Relaxed crystal structures

Cu2CdSnSeS3 (Cm), relaxed in HSE06:
{"group": "Cm", "cell": {"a": 8.04, "b": 8.024, "c": 6.819, "beta": 125.79}, "sites": [["Cu", "4b", 0, 0.2361, 0], ["Cd", "2a", 0.4939, 0, 0.4797], ["Sn", "2a", 0.9883, 0, 0.4858], ["Se", "2a", 0.3759, 0, 0.7687], ["S", "2a", 0.8847, 0, 0.7558], ["S", "4b", 0.3563, 0.2614, 0.2155]]}

Cu2ZnSnSeS3 (Cm), relaxed in HSE06:
{"group": "Cm", "cell": {"a": 7.803, "b": 7.748, "c": 6.776, "beta": 125.06}, "sites": [["Cu", "4b", 0, 0.2357, 0], ["Zn", "2a", 0.4967, 0, 0.4793], ["Sn", "2a", 0.99, 0, 0.4862], ["Se", "2a", 0.3859, 0, 0.7556], ["S", "2a", 0.866, 0, 0.7425], ["S", "4b", 0.3635, 0.2467, 0.2266]]}

Cu2HgSnSeS3 (Cm), relaxed in HSE06:
{"group": "Cm", "cell": {"a": 8.043, "b": 8.022, "c": 6.838, "beta": 125.73}, "sites": [["Cu", "4b", 0, 0.2354, 0], ["Hg", "2a", 0.4925, 0, 0.4829], ["Sn", "2a", 0.9864, 0, 0.4842], ["Se", "2a", 0.3745, 0, 0.7707], ["S", "2a", 0.8859, 0, 0.7567], ["S", "4b", 0.3553, 0.2617, 0.2134]]}

Cu2CdSnTeS3 (Cm), relaxed in HSE06:
{"group": "Cm", "cell": {"a": 8.202, "b": 8.135, "c": 6.926, "beta": 125.4}, "sites": [["Cu", "4b", 0, 0.2236, 0], ["Cd", "2a", 0.4919, 0, 0.4585], ["Sn", "2a", 0.9733, 0, 0.4714], ["Te", "2a", 0.3784, 0, 0.7679], ["S", "2a", 0.874, 0, 0.7411], ["S", "4b", 0.3499, 0.2628, 0.2056]]}

Cu2ZnGeSeS3 (Cm), relaxed in HSE06:
{"group": "Cm", "cell": {"a": 7.635, "b": 7.573, "c": 6.629, "beta": 124.9}, "sites": [["Cu", "4b", 0, 0.235, 0], ["Zn", "2a", 0.4951, 0, 0.4802], ["Ge", "2a", 0.9867, 0, 0.4846], ["Se", "2a", 0.3639, 0, 0.7454], ["S", "2a", 0.8726, 0, 0.7306], ["S", "4b", 0.3673, 0.2612, 0.237]]}
